Relaxed point defects in CuGaGeTe4 (I-4)

Each is one defect in a periodic cell, named by the atoms that it adds and removes. Nearby atoms may have rearranged, and its site needn't be the most stable one. Unless it was free, the lattice is the bulk crystal's, which may come from another functional.

One interstitial Ga atom (Cu8Ga9Ge8Te32, charge +1), relaxed in r2SCAN+rVV10:
57
Lattice="-11.7894 0 0 0 -11.7894 0 -5.8947 -5.8947 11.6576" pbc="T T T"
Cu -11.745 -11.753 0.013
Cu -5.935 -5.859 0.02
Cu -5.865 -0.023 0.018
Te -1.392 -4.499 1.416
Te -7.492 -10.51 1.524
Te -4.424 -7.485 1.482
Te -10.189 -7.276 1.527
Te -4.299 -1.369 1.548
Te -10.192 -1.318 1.548
Te -1.54 -10.481 1.569
Ga -4.266 -4.696 1.587
Te -7.533 -4.52 1.592
Ga -11.812 -8.817 2.926
Ga -5.992 -8.977 3.019
Ga -11.737 -2.908 2.967
Ga -6.007 -2.833 3.009
Te -13.457 -7.222 4.232
Te -13.402 -13.152 4.292
Te -7.621 -13.057 4.334
Te -4.285 -10.478 4.311
Te -10.192 -10.389 4.289
Te -7.527 -7.258 4.276
Te -10.178 -4.551 4.304
Te -4.364 -4.41 4.45
Cu -8.884 -14.723 5.833
Ge -11.778 -11.781 5.833
Cu -14.707 -8.846 5.782
Cu -8.846 -8.837 5.842
Ge -11.821 -5.922 5.821
Cu -14.667 -14.673 5.929
Ge -5.914 -11.792 5.877
Ge -5.926 -5.95 5.89
Te -7.302 -4.28 7.344
Te -10.425 -13.394 7.38
Te -4.521 -13.388 7.408
Te -13.16 -10.179 7.351
Te -7.278 -10.166 7.396
Te -10.429 -7.517 7.364
Te -4.45 -7.527 7.353
Te -13.137 -4.308 7.4
Ga -14.748 -11.757 8.745
Ga -8.842 -11.803 8.743
Ga -8.884 -5.869 8.706
Ga -14.728 -5.902 8.768
Te -7.149 -7.34 10.024
Te -16.358 -16.094 10.087
Te -10.479 -16.108 10.106
Te -7.21 -13.384 10.096
Te -13.143 -13.332 10.113
Te -16.364 -10.171 10.081
Te -10.445 -10.181 10.076
Te -13.102 -7.479 10.125
Ge -8.724 -8.742 11.543
Ge -14.72 -14.763 11.633
Ge -8.77 -14.838 11.605
Cu -17.586 -11.852 11.585
Ge -14.751 -8.824 11.644

One interstitial Ga atom (Cu8Ga9Ge8Te32, charge +2, atomic moments summing to 0.7 μB), loosely relaxed in r2SCAN+rVV10:
57
Lattice="-11.7894 0 0 0 -11.7894 0 -5.8947 -5.8947 11.6576" pbc="T T T"
Cu -11.741 -11.731 -0.001
Ge -8.804 -8.854 0.004
Cu -5.868 -0.052 0.017
Cu -5.841 -5.807 0.108
Te -1.439 -4.508 1.373
Te -7.502 -10.541 1.52
Te -4.383 -7.521 1.54
Te -10.217 -7.282 1.538
Te -4.317 -1.42 1.549
Te -10.24 -1.349 1.538
Te -1.561 -10.496 1.558
Ga -4.22 -4.721 1.643
Te -7.549 -4.522 1.598
Ga -11.833 -8.836 2.934
Ga -6.018 -9.012 3.031
Ga -11.779 -2.925 2.99
Ga -6.076 -2.823 3.023
Te -7.555 -7.27 4.25
Te -13.458 -7.207 4.242
Te -13.426 -13.132 4.277
Te -7.629 -13.017 4.349
Te -4.276 -10.472 4.322
Te -10.202 -10.394 4.293
Te -10.182 -4.537 4.3
Te -4.387 -4.372 4.421
Cu -8.878 -14.716 5.831
Ge -11.784 -11.787 5.834
Cu -14.706 -8.84 5.793
Cu -8.852 -8.839 5.839
Ge -11.809 -5.913 5.822
Cu -14.661 -14.655 5.924
Ge -5.892 -11.784 5.895
Ge -5.934 -5.978 5.851
Te -4.462 -7.52 7.349
Te -7.265 -4.269 7.312
Te -10.429 -13.401 7.377
Te -4.508 -13.4 7.426
Te -13.15 -10.173 7.352
Te -7.276 -10.153 7.391
Te -10.414 -7.499 7.363
Te -13.14 -4.295 7.39
Ga -8.838 -11.803 8.718
Ga -8.859 -5.846 8.683
Ga -14.711 -11.763 8.758
Ga -14.725 -5.894 8.756
Te -7.129 -7.332 10.004
Te -16.326 -16.07 10.089
Te -10.476 -16.135 10.112
Te -7.219 -13.398 10.068
Te -16.363 -10.191 10.075
Te -10.437 -10.174 10.068
Te -13.114 -7.492 10.109
Te -13.08 -13.289 10.184
Ge -8.727 -8.721 11.5
Ge -8.768 -14.843 11.589
Cu -17.603 -11.87 11.568
Ge -14.763 -8.827 11.632

One interstitial Ge atom (Cu8Ga8Ge9Te32, charge +4), loosely relaxed in r2SCAN+rVV10:
57
Lattice="-11.7894 0 0 0 -11.7894 0 -5.8947 -5.8947 11.6576" pbc="T T T"
Cu -0.029 -0.007 0.005
Te -1.393 -4.452 1.347
Te -4.525 -7.302 1.37
Te -7.434 -10.464 1.512
Te -10.158 -7.248 1.532
Te -7.518 -4.532 1.526
Te -10.219 -1.319 1.536
Te -4.298 -1.299 1.546
Te -1.589 -10.477 1.566
Ga -11.662 -8.962 2.788
Ga -6.023 -2.819 2.775
Ge -2.942 -5.882 2.943
Ga -11.706 -2.861 3.047
Ga -5.995 -8.928 3.061
Te -13.419 -13.108 4.274
Te -7.58 -13.146 4.303
Te -4.291 -10.473 4.295
Te -10.132 -10.411 4.345
Te -7.563 -7.23 4.27
Te -10.151 -4.56 4.272
Te -4.424 -4.294 4.449
Te -13.276 -7.498 4.457
Ge -11.758 -11.814 5.846
Cu -8.852 -2.976 5.836
Cu -14.66 -14.642 5.909
Ge -5.933 -11.806 5.851
Cu -3.036 -8.949 5.922
Cu -8.83 -8.808 5.875
Ge -5.945 -6.02 5.912
Ge -11.733 -5.801 5.922
Te -10.404 -13.433 7.378
Te -4.529 -13.382 7.403
Te -13.135 -10.209 7.379
Te -7.259 -10.163 7.378
Te -10.401 -7.48 7.397
Te -4.498 -7.535 7.438
Te -13.17 -4.261 7.419
Te -7.254 -4.292 7.356
Ga -8.839 -11.792 8.713
Ga -14.728 -11.779 8.763
Ga -14.737 -5.886 8.802
Ga -8.829 -5.869 8.767
Te -10.535 -10.217 10.01
Te -16.397 -16.112 10.113
Te -10.445 -16.063 10.114
Te -13.126 -13.4 10.097
Te -7.174 -13.364 10.05
Te -16.354 -10.17 10.08
Te -13.096 -7.465 10.116
Te -7.245 -7.496 10.125
Cu -11.753 -17.672 11.637
Ge -14.733 -14.78 11.632
Ge -8.717 -14.77 11.587
Cu -17.576 -11.868 11.58
Cu -11.9 -11.692 11.571
Ge -14.75 -8.801 11.631
Ge -9 -8.798 11.553

One interstitial Ge atom (Cu8Ga8Ge9Te32, charge +2), relaxed in r2SCAN+rVV10:
57
Lattice="-11.7894 0 0 0 -11.7894 0 -5.8947 -5.8947 11.6576" pbc="T T T"
Cu -5.836 -11.785 0.015
Cu -11.746 -11.745 0.017
Cu -5.951 -5.859 0.014
Te -1.402 -4.487 1.395
Te -7.48 -10.497 1.515
Te -4.46 -7.51 1.458
Te -1.532 -10.461 1.581
Te -10.175 -7.256 1.55
Ge -4.236 -4.814 1.637
Te -7.514 -4.504 1.599
Te -10.207 -1.327 1.559
Te -4.288 -1.341 1.564
Ga -11.797 -8.807 2.949
Ga -11.747 -2.902 3.006
Ga -6.02 -2.806 3.017
Ga -6.035 -8.985 3.085
Te -13.45 -7.203 4.242
Te -13.397 -13.105 4.294
Te -7.62 -13.019 4.322
Te -10.174 -10.364 4.314
Te -4.275 -10.447 4.335
Te -7.548 -7.229 4.283
Te -10.171 -4.525 4.321
Te -4.363 -4.356 4.461
Cu -8.859 -14.699 5.837
Ge -11.759 -11.76 5.85
Cu -14.699 -8.822 5.81
Ge -11.816 -5.902 5.831
Cu -14.632 -14.628 5.944
Ge -5.908 -11.776 5.884
Cu -8.839 -8.81 5.871
Ge -5.918 -5.955 5.887
Te -7.26 -4.254 7.335
Te -10.402 -13.376 7.393
Te -4.503 -13.363 7.411
Te -13.138 -10.153 7.362
Te -7.251 -10.134 7.402
Te -10.42 -7.482 7.382
Te -4.447 -7.502 7.376
Te -13.114 -4.275 7.406
Ga -8.816 -11.776 8.736
Ga -14.734 -11.723 8.746
Ga -8.862 -5.832 8.7
Ga -14.71 -5.866 8.773
Te -7.166 -7.342 10.042
Te -16.343 -16.079 10.106
Te -10.436 -16.071 10.121
Te -7.158 -13.35 10.071
Te -13.136 -13.324 10.094
Te -10.439 -10.178 10.101
Te -16.35 -10.146 10.098
Te -13.082 -7.449 10.127
Ge -8.691 -14.804 11.586
Ge -14.71 -14.735 11.645
Cu -17.557 -11.839 11.595
Ge -14.729 -8.794 11.643
Ge -8.751 -8.719 11.556

One interstitial Ge atom (Cu8Ga8Ge9Te32, charge +3, atomic moments summing to 0.7 μB), loosely relaxed in r2SCAN+rVV10:
57
Lattice="-11.7894 0 0 0 -11.7894 0 -5.8947 -5.8947 11.6576" pbc="T T T"
Cu -5.867 -11.789 0.004
Cu -0.016 -0.002 0.007
Te -4.565 -7.376 1.345
Te -1.298 -4.4 1.302
Te -7.468 -10.488 1.523
Te -10.157 -7.259 1.52
Te -7.503 -4.533 1.526
Te -10.191 -1.295 1.536
Te -1.575 -10.469 1.564
Te -4.297 -1.324 1.551
Ga -11.669 -8.943 2.815
Ga -6.014 -2.835 2.817
Ge -2.959 -5.839 2.927
Ga -5.996 -8.948 3.036
Ga -11.696 -2.845 3.022
Te -13.414 -13.114 4.277
Te -7.587 -13.123 4.286
Te -4.292 -10.471 4.303
Te -10.129 -10.427 4.329
Te -7.556 -7.243 4.262
Te -10.152 -4.554 4.267
Te -13.258 -7.51 4.469
Te -4.484 -4.252 4.538
Ge -11.763 -11.802 5.842
Ge -5.936 -11.808 5.847
Cu -8.847 -2.967 5.821
Cu -14.647 -14.616 5.939
Cu -3.034 -8.951 5.926
Cu -8.834 -8.817 5.86
Ge -5.963 -6.004 5.915
Ge -11.738 -5.824 5.899
Te -10.392 -13.419 7.362
Te -4.529 -13.363 7.415
Te -13.14 -10.214 7.387
Te -7.265 -10.166 7.374
Te -10.401 -7.488 7.384
Te -4.498 -7.527 7.428
Te -13.158 -4.272 7.411
Te -7.286 -4.305 7.367
Ga -8.841 -11.789 8.722
Ga -14.738 -11.772 8.766
Ga -14.735 -5.888 8.793
Ga -8.857 -5.874 8.771
Te -10.517 -10.218 10.04
Te -16.395 -16.112 10.103
Te -10.464 -16.078 10.127
Te -13.141 -13.394 10.08
Te -7.193 -13.373 10.064
Te -16.345 -10.159 10.074
Te -13.093 -7.464 10.116
Te -7.25 -7.467 10.12
Cu -17.55 -11.884 11.55
Ge -14.727 -14.787 11.622
Ge -8.748 -14.782 11.598
Cu -11.907 -11.712 11.567
Ge -14.741 -8.801 11.637
Ge -8.951 -8.808 11.57

Te in place of one Cu atom (Cu7Ga8Ge8Te33, charge +3), relaxed in r2SCAN+rVV10:
56
Lattice="-11.7894 0 0 0 -11.7894 0 -5.8947 -5.8947 11.6576" pbc="T T T"
Ge -8.749 -8.807 0.029
Cu -5.956 -5.863 0.031
Cu -5.861 -0.02 0.006
Te -0.118 -11.66 0.069
Te -7.414 -10.464 1.529
Te -10.233 -7.271 1.523
Te -4.365 -7.186 1.54
Te -1.534 -4.585 1.536
Te -4.291 -1.382 1.505
Te -7.5 -4.542 1.589
Te -10.043 -1.443 1.659
Te -1.892 -10.254 1.924
Ga -5.921 -8.801 2.924
Ga -5.845 -2.972 2.936
Ga -11.84 -2.989 2.991
Ga -11.723 -8.779 3.075
Te -7.485 -13.213 4.296
Te -13.419 -13.125 4.271
Te -10.131 -10.463 4.29
Te -4.289 -10.384 4.28
Te -13.416 -7.207 4.304
Te -7.551 -7.247 4.285
Te -4.245 -4.565 4.281
Te -10.138 -4.522 4.285
Ge -11.764 -11.814 5.838
Ge -5.919 -11.736 5.835
Cu -14.708 -8.834 5.825
Cu -8.868 -8.839 5.824
Ge -5.886 -5.914 5.809
Ge -11.794 -5.837 5.817
Cu -2.939 -2.943 5.787
Cu -8.809 -2.982 5.86
Te -4.479 -13.361 7.319
Te -13.125 -10.171 7.339
Te -10.449 -7.481 7.316
Te -4.511 -7.533 7.347
Te -10.403 -13.443 7.353
Te -7.357 -10.14 7.439
Te -7.224 -4.304 7.376
Te -13.169 -4.242 7.359
Ga -14.663 -5.966 8.65
Ga -14.702 -11.773 8.715
Ga -8.856 -5.905 8.669
Ga -8.911 -11.825 8.778
Te -7.343 -7.834 9.829
Te -16.151 -15.868 9.858
Te -10.454 -16.155 10.09
Te -7.235 -13.374 10.123
Te -13.089 -13.335 10.104
Te -16.365 -10.25 10.088
Te -10.565 -10.242 10.085
Te -13.073 -7.469 10.096
Ge -8.929 -14.683 11.632
Ge -8.906 -8.976 11.648
Ge -14.674 -8.913 11.554
Cu -17.678 -11.815 11.654

Te in place of one Cu atom (Cu7Ga8Ge8Te33, charge +1), loosely relaxed in r2SCAN+rVV10:
56
Lattice="-11.7894 0 0 0 -11.7894 0 -5.8947 -5.8947 11.6576" pbc="T T T"
Ge -8.707 -8.803 0.045
Ge -3.064 -8.775 0.019
Ge -2.998 -3.083 0.033
Cu -5.875 -0.04 0.028
Ge -8.843 -3.011 0.063
Te -10.232 -7.282 1.533
Te -7.449 -4.622 1.55
Te -4.32 -1.412 1.54
Te -7.406 -10.46 1.563
Te -4.369 -7.149 1.552
Te -1.508 -4.579 1.567
Te -10.013 -1.442 1.719
Te -1.866 -10.299 1.834
Ga -5.887 -8.794 2.933
Ga -11.728 -2.957 2.944
Ga -5.933 -2.99 2.941
Ga -11.745 -8.827 3.027
Te -13.396 -13.179 4.268
Te -7.52 -13.135 4.267
Te -10.147 -10.464 4.292
Te -4.255 -10.373 4.287
Te -7.543 -7.276 4.305
Te -13.414 -7.237 4.286
Te -10.135 -4.529 4.315
Te -4.281 -4.53 4.307
Ge -11.776 -11.834 5.827
Ge -5.879 -11.757 5.797
Cu -8.86 -8.865 5.843
Ge -11.775 -5.888 5.793
Ge -5.893 -5.923 5.823
Cu -14.726 -2.944 5.821
Cu -8.793 -14.741 5.853
Cu -14.707 -8.823 5.861
Te -4.481 -13.325 7.327
Te -10.467 -7.511 7.319
Te -13.167 -4.316 7.34
Te -10.394 -13.431 7.366
Te -13.123 -10.193 7.352
Te -7.287 -10.173 7.398
Te -4.522 -7.536 7.386
Te -7.24 -4.314 7.374
Ga -14.651 -5.995 8.703
Ga -8.891 -5.914 8.681
Ga -14.701 -11.775 8.755
Ga -8.856 -11.812 8.753
Te -16.052 -15.783 9.806
Te -7.384 -7.802 9.864
Te -10.478 -16.155 10.114
Te -7.252 -13.394 10.137
Te -13.047 -13.345 10.104
Te -10.509 -10.252 10.088
Te -16.345 -10.237 10.127
Te -13.119 -7.523 10.175
Te -6.349 -17.197 11.205
Cu -11.811 -11.766 11.649
Cu -5.893 -11.821 11.655

Te in place of one Ga atom (Cu8Ga7Ge8Te33, charge +1), relaxed in r2SCAN+rVV10:
56
Lattice="-11.7894 0 0 0 -11.7894 0 -5.8947 -5.8947 11.6576" pbc="T T T"
Ge -2.957 -8.99 0.01
Cu -11.693 -5.857 0.022
Cu -0.044 -0.047 0.02
Te -1.86 -10.868 1.547
Te -7.453 -10.397 1.505
Te -4.291 -7.302 1.52
Te -9.834 -6.871 1.483
Te -7.439 -4.603 1.503
Te -1.544 -4.528 1.51
Te -10.2 -1.386 1.512
Te -4.305 -1.287 1.497
Te -11.878 -8.765 2.728
Ga -5.925 -2.905 2.825
Ga -5.901 -8.832 2.935
Ga -11.785 -2.948 2.919
Te -13.398 -13.166 4.297
Te -7.558 -13.147 4.298
Te -10.09 -10.485 4.271
Te -4.323 -10.417 4.335
Te -7.515 -7.252 4.3
Te -10.201 -4.523 4.32
Te -4.304 -4.497 4.283
Te -13.604 -7.1 4.38
Cu -2.972 -14.732 5.842
Ge -11.763 -11.825 5.847
Cu -8.85 -8.87 5.823
Ge -5.892 -5.893 5.835
Cu -8.825 -14.747 5.855
Ge -5.929 -11.809 5.855
Cu -2.977 -8.825 5.871
Ge -11.821 -5.858 5.886
Te -13.133 -10.167 7.336
Te -10.429 -7.526 7.349
Te -10.362 -13.404 7.394
Te -4.523 -13.395 7.38
Te -7.298 -10.211 7.387
Te -4.52 -7.47 7.409
Te -13.201 -4.253 7.413
Te -7.261 -4.296 7.378
Ga -14.712 -11.784 8.712
Ga -8.854 -5.911 8.719
Ga -8.805 -11.829 8.845
Ga -14.77 -5.859 8.833
Te -10.496 -16.1 10.031
Te -13.066 -13.367 10.039
Te -16.358 -10.194 10.037
Te -10.452 -10.197 10.115
Te -13.125 -7.475 10.121
Te -7.209 -7.49 10.059
Te -16.401 -16.063 10.201
Te -7.181 -13.411 10.233
Cu -11.803 -17.657 11.625
Ge -14.695 -14.64 11.637
Cu -11.74 -11.826 11.629
Ge -14.736 -8.888 11.624
Ge -8.819 -8.824 11.628

Cu in place of one Te atom (Cu9Ga8Ge8Te31, charge +1), relaxed in r2SCAN+rVV10:
56
Lattice="-11.7894 0 0 0 -11.7894 0 -5.8947 -5.8947 11.6576" pbc="T T T"
Ge -8.851 -8.853 0.011
Cu -11.766 -0.009 0.007
Cu -5.97 -6.195 0.067
Te -7.225 -4.456 1.346
Te -1.532 -10.451 1.537
Te -7.43 -10.419 1.544
Te -4.229 -7.266 1.529
Te -10.236 -7.19 1.495
Te -1.573 -4.468 1.487
Te -10.157 -1.348 1.516
Te -4.277 -1.258 1.512
Ga -11.759 -8.824 2.916
Ga -5.875 -8.824 2.946
Ga -11.785 -2.903 2.898
Ga -5.811 -2.845 2.938
Te -13.42 -13.118 4.248
Te -4.253 -4.529 4.242
Te -7.53 -13.152 4.279
Te -10.163 -10.422 4.277
Te -13.392 -7.272 4.28
Te -7.515 -7.248 4.266
Te -10.16 -4.473 4.288
Te -4.31 -10.445 4.352
Ge -11.785 -11.789 5.82
Cu -14.684 -8.859 5.85
Cu -8.812 -8.844 5.817
Ge -11.756 -5.907 5.815
Ge -5.879 -5.88 5.801
Cu -2.947 -2.927 5.78
Cu -8.831 -14.701 5.868
Ge -5.971 -11.795 5.905
Te -4.524 -7.522 7.331
Te -13.175 -4.292 7.31
Te -10.454 -13.409 7.36
Te -4.492 -13.4 7.359
Te -13.101 -10.171 7.408
Te -10.348 -7.487 7.358
Te -7.234 -4.264 7.363
Te -7.423 -10.233 7.464
Ga -14.74 -11.763 8.723
Ga -14.725 -5.916 8.698
Ga -8.802 -5.87 8.744
Ga -9.167 -11.68 8.959
Te -13.139 -13.426 10.034
Te -16.346 -16.135 10.097
Te -10.463 -16.101 10.075
Te -7.329 -13.281 10.062
Te -16.383 -10.21 10.066
Te -13.086 -7.461 10.089
Te -7.275 -7.482 10.153
Cu -10.482 -10.44 10.549
Ge -8.793 -14.78 11.606
Cu -5.94 -11.779 11.634
Ge -8.996 -8.899 11.557
Ge -14.735 -8.838 11.575
Cu -11.787 -17.658 11.652

Cu in place of one Te atom (Cu9Ga8Ge8Te31, charge -1), relaxed in r2SCAN+rVV10:
56
Lattice="-11.7894 0 0 0 -11.7894 0 -5.8947 -5.8947 11.6576" pbc="T T T"
Cu -5.853 -11.742 0.034
Ge -8.915 -8.854 0.01
Te -6.838 -4.476 0.969
Te -1.662 -4.394 1.413
Te -1.424 -10.48 1.536
Te -7.467 -10.416 1.533
Te -4.228 -7.369 1.512
Te -10.242 -7.141 1.484
Te -10.116 -1.449 1.485
Te -4.213 -1.095 1.669
Ga -11.717 -8.82 2.922
Ga -11.846 -2.936 2.86
Ga -5.762 -2.83 2.865
Ga -5.897 -8.855 2.958
Te -7.544 -13.201 4.223
Te -13.396 -13.087 4.245
Te -10.2 -4.483 4.236
Te -4.238 -4.54 4.215
Te -10.135 -10.425 4.301
Te -13.418 -7.326 4.272
Te -7.505 -7.24 4.274
Te -4.392 -10.396 4.479
Cu -2.938 -2.925 5.744
Cu -8.865 -14.714 5.827
Ge -11.78 -5.932 5.767
Ge -5.864 -5.872 5.799
Ge -11.759 -11.814 5.851
Cu -8.768 -8.866 5.856
Cu -14.699 -8.846 5.917
Ge -6.093 -11.798 5.951
Te -4.516 -13.412 7.306
Te -10.352 -7.48 7.328
Te -13.153 -4.303 7.269
Te -7.254 -4.259 7.32
Te -10.435 -13.413 7.379
Te -13.102 -10.204 7.428
Te -4.52 -7.483 7.384
Te -7.548 -10.337 7.581
Ga -14.763 -11.808 8.684
Ga -14.712 -5.864 8.712
Ga -8.774 -5.889 8.712
Ga -9.608 -11.703 9.37
Te -13.238 -13.569 9.948
Te -7.426 -13.218 10.047
Te -16.378 -10.231 10.038
Te -16.381 -16.139 10.102
Te -10.407 -16.125 10.088
Te -7.278 -7.493 10.129
Te -13.056 -7.416 10.084
Cu -10.807 -10.141 10.774
Cu -11.546 -12.338 11.303
Ge -14.663 -8.899 11.517
Ge -9.158 -8.713 11.547
Ge -8.71 -14.828 11.616
Cu -5.992 -11.762 11.625
Cu -17.612 -5.984 11.637

Cu in place of one Te atom (Cu9Ga8Ge8Te31, charge -3), relaxed in r2SCAN+rVV10:
56
Lattice="-11.7894 0 0 0 -11.7894 0 -5.8947 -5.8947 11.6576" pbc="T T T"
Cu -5.895 -11.762 0.045
Cu -0.119 -5.864 0.001
Cu -11.662 -11.696 0.066
Te -7.068 -4.574 1.19
Te -4.308 -7.219 1.413
Te -7.454 -10.356 1.524
Te -10.274 -7.159 1.525
Te -1.636 -4.38 1.475
Te -10.095 -1.308 1.539
Te -1.497 -10.436 1.572
Te -4.303 -1.199 1.672
Ga -5.917 -8.74 2.924
Ga -11.803 -2.869 2.858
Ga -5.852 -2.921 2.879
Ga -11.825 -8.775 2.976
Te -10.195 -4.418 4.142
Te -7.508 -13.217 4.298
Te -13.447 -13.113 4.253
Te -10.187 -10.408 4.287
Te -7.584 -7.25 4.347
Te -13.444 -7.238 4.301
Te -4.278 -4.565 4.261
Te -4.348 -10.313 4.357
Ge -11.796 -11.831 5.83
Cu -14.696 -2.989 5.778
Cu -8.867 -2.979 5.809
Ge -5.958 -11.797 5.89
Cu -8.793 -8.925 5.887
Cu -14.748 -8.791 5.885
Ge -11.546 -6.124 5.894
Ge -5.9 -5.909 5.853
Te -10.496 -13.511 7.32
Te -4.488 -13.453 7.312
Te -13.16 -4.419 7.295
Te -13.182 -10.205 7.366
Te -4.574 -7.538 7.438
Te -7.379 -4.376 7.371
Te -7.501 -10.447 7.5
Te -10.242 -8.013 7.827
Ga -14.746 -11.839 8.707
Ga -14.732 -5.894 8.726
Ga -8.765 -6.109 8.831
Ga -9.536 -11.827 9.202
Cu -10.362 -9.713 9.801
Te -10.407 -16.195 10.082
Te -16.329 -16.048 10.09
Te -13.076 -13.332 10.074
Te -7.396 -13.264 10.066
Te -16.365 -10.247 10.075
Te -13.11 -7.454 10.13
Te -7.132 -7.442 10.327
Cu -11.289 -11.63 11.133
Ge -9.115 -8.767 11.545
Ge -8.788 -14.797 11.634
Ge -14.736 -14.643 11.646
Ge -14.708 -8.883 11.631

Cu in place of one Ga atom (Cu9Ga7Ge8Te32, charge -2), relaxed in r2SCAN+rVV10:
56
Lattice="-11.7894 0 0 0 -11.7894 0 -5.8947 -5.8947 11.6576" pbc="T T T"
Cu -0.043 -11.772 0.031
Ge -2.906 -8.931 0.038
Ge -8.878 -8.773 0.017
Cu -11.742 -5.893 0.035
Cu -5.893 -5.901 0.002
Ge -8.847 -2.964 0.016
Ge -2.944 -2.96 0.012
Te -7.457 -10.418 1.499
Te -4.31 -7.263 1.507
Te -10.229 -1.333 1.533
Te -4.317 -1.334 1.537
Te -1.503 -10.389 1.613
Te -10.227 -7.274 1.588
Te -7.437 -4.552 1.554
Te -1.544 -4.563 1.553
Cu -11.768 -8.814 2.918
Ga -5.896 -8.836 2.901
Ga -11.789 -2.938 2.938
Ga -5.892 -2.929 2.941
Te -10.218 -10.369 4.231
Te -13.364 -7.307 4.228
Te -13.393 -13.154 4.309
Te -7.552 -13.132 4.251
Te -4.282 -10.405 4.284
Te -7.528 -7.278 4.271
Te -10.203 -4.526 4.313
Te -4.264 -4.533 4.27
Cu -8.846 -14.72 5.826
Ge -11.719 -11.751 5.786
Ge -5.909 -11.796 5.806
Cu -8.844 -8.887 5.815
Cu -2.941 -8.799 5.812
Ge -11.865 -5.935 5.795
Ge -5.893 -5.906 5.804
Cu -14.729 -2.961 5.839
Te -13.173 -10.197 7.336
Te -10.393 -7.485 7.332
Te -7.271 -4.294 7.343
Te -10.416 -13.392 7.371
Te -4.514 -13.393 7.353
Te -7.276 -10.211 7.375
Te -4.523 -7.497 7.367
Te -13.175 -4.307 7.39
Ga -14.733 -11.782 8.74
Ga -8.857 -5.894 8.738
Ga -8.847 -11.815 8.772
Ga -14.762 -5.891 8.77
Te -16.367 -16.103 10.127
Te -10.463 -16.094 10.089
Te -13.124 -13.358 10.098
Te -16.36 -10.201 10.096
Te -10.47 -10.205 10.109
Te -13.134 -7.469 10.132
Te -7.242 -7.468 10.116
Te -7.236 -13.358 10.165
Cu -11.776 -17.675 11.654

Cu in place of one Ga atom (Cu9Ga7Ge8Te32, charge -1, atomic moments summing to 0.7 μB), relaxed in r2SCAN+rVV10:
56
Lattice="-11.7894 0 0 0 -11.7894 0 -5.8947 -5.8947 11.6576" pbc="T T T"
Ge -2.909 -8.921 0.034
Ge -8.869 -8.779 0.014
Cu -11.764 -5.879 0.01
Ge -8.851 -2.971 0.007
Ge -2.937 -2.949 0.02
Cu -0.031 -0.001 0.001
Te -7.465 -10.416 1.513
Te -4.308 -7.267 1.515
Te -7.443 -4.571 1.543
Te -10.228 -1.348 1.53
Te -4.326 -1.32 1.534
Te -1.433 -10.38 1.585
Te -10.316 -7.3 1.557
Te -1.548 -4.557 1.561
Ga -5.896 -8.837 2.913
Cu -11.769 -8.832 2.994
Ga -11.787 -2.94 2.953
Ga -5.894 -2.939 2.951
Te -7.546 -13.134 4.247
Te -10.204 -10.408 4.247
Te -13.366 -7.282 4.236
Te -13.4 -13.145 4.302
Te -4.274 -10.405 4.285
Te -7.533 -7.27 4.265
Te -10.187 -4.53 4.309
Te -4.266 -4.54 4.27
Cu -8.852 -14.712 5.825
Ge -11.738 -11.757 5.808
Ge -5.904 -11.801 5.809
Cu -8.843 -8.879 5.805
Cu -2.946 -8.794 5.812
Ge -11.844 -5.931 5.809
Ge -5.901 -5.9 5.809
Cu -14.726 -2.964 5.833
Te -4.505 -13.397 7.349
Te -13.181 -10.185 7.343
Te -10.383 -7.49 7.339
Te -7.278 -4.285 7.341
Te -10.421 -13.394 7.379
Te -7.282 -10.213 7.365
Te -4.525 -7.494 7.366
Te -13.159 -4.302 7.386
Ga -14.736 -11.782 8.746
Ga -8.852 -5.891 8.745
Ga -8.854 -11.81 8.773
Ga -14.755 -5.886 8.762
Te -16.363 -16.093 10.12
Te -10.464 -16.096 10.098
Te -13.115 -13.354 10.1
Te -7.233 -13.362 10.147
Te -16.374 -10.196 10.085
Te -10.462 -10.192 10.111
Te -13.137 -7.471 10.128
Te -7.233 -7.478 10.102
Cu -11.79 -17.67 11.652
Cu -11.777 -11.793 11.656

Cu in place of one Ge atom (Cu9Ga8Ge7Te32, charge -3), relaxed in r2SCAN+rVV10:
56
Lattice="-11.7894 0 0 0 -11.7894 0 -5.8947 -5.8947 11.6576" pbc="T T T"
Cu -11.792 -11.786 0.026
Cu -5.874 -11.788 0.006
Ge -2.92 -8.878 0.006
Cu -11.79 -5.896 0.011
Te -7.433 -10.441 1.528
Te -4.333 -7.261 1.519
Te -10.197 -7.234 1.51
Te -1.576 -4.566 1.528
Te -7.438 -4.528 1.523
Te -4.321 -1.349 1.53
Te -1.526 -10.436 1.599
Te -10.243 -1.37 1.565
Ga -5.893 -8.85 2.945
Ga -5.898 -2.923 2.948
Ga -11.654 -8.883 2.997
Ga -11.912 -2.903 2.992
Te -7.552 -13.144 4.275
Te -4.265 -10.435 4.291
Te -13.39 -7.282 4.256
Te -7.507 -7.255 4.296
Te -10.203 -4.514 4.264
Te -4.3 -4.536 4.307
Te -13.38 -13.133 4.362
Te -10.193 -10.456 4.359
Cu -8.895 -14.724 5.838
Cu -2.962 -14.725 5.814
Cu -11.799 -11.775 5.812
Ge -5.905 -11.8 5.83
Cu -14.687 -8.858 5.832
Cu -8.832 -8.857 5.823
Ge -11.797 -5.899 5.807
Ge -5.901 -5.904 5.864
Te -10.453 -13.332 7.294
Te -13.125 -10.234 7.325
Te -10.403 -7.5 7.349
Te -4.467 -7.52 7.348
Te -7.321 -4.277 7.341
Te -4.517 -13.39 7.374
Te -7.265 -10.196 7.379
Te -13.167 -4.282 7.355
Ga -8.895 -11.876 8.679
Ga -14.7 -11.706 8.68
Ga -14.719 -5.904 8.738
Ga -8.872 -5.881 8.748
Te -16.352 -16.123 10.107
Te -10.482 -16.099 10.111
Te -13.123 -13.353 10.067
Te -7.235 -13.349 10.135
Te -16.38 -10.221 10.113
Te -10.477 -10.217 10.051
Te -13.126 -7.452 10.142
Te -7.251 -7.454 10.124
Ge -14.71 -14.728 11.637
Cu -11.788 -11.788 11.635
Ge -8.872 -8.875 11.642
Ge -14.768 -8.842 11.65
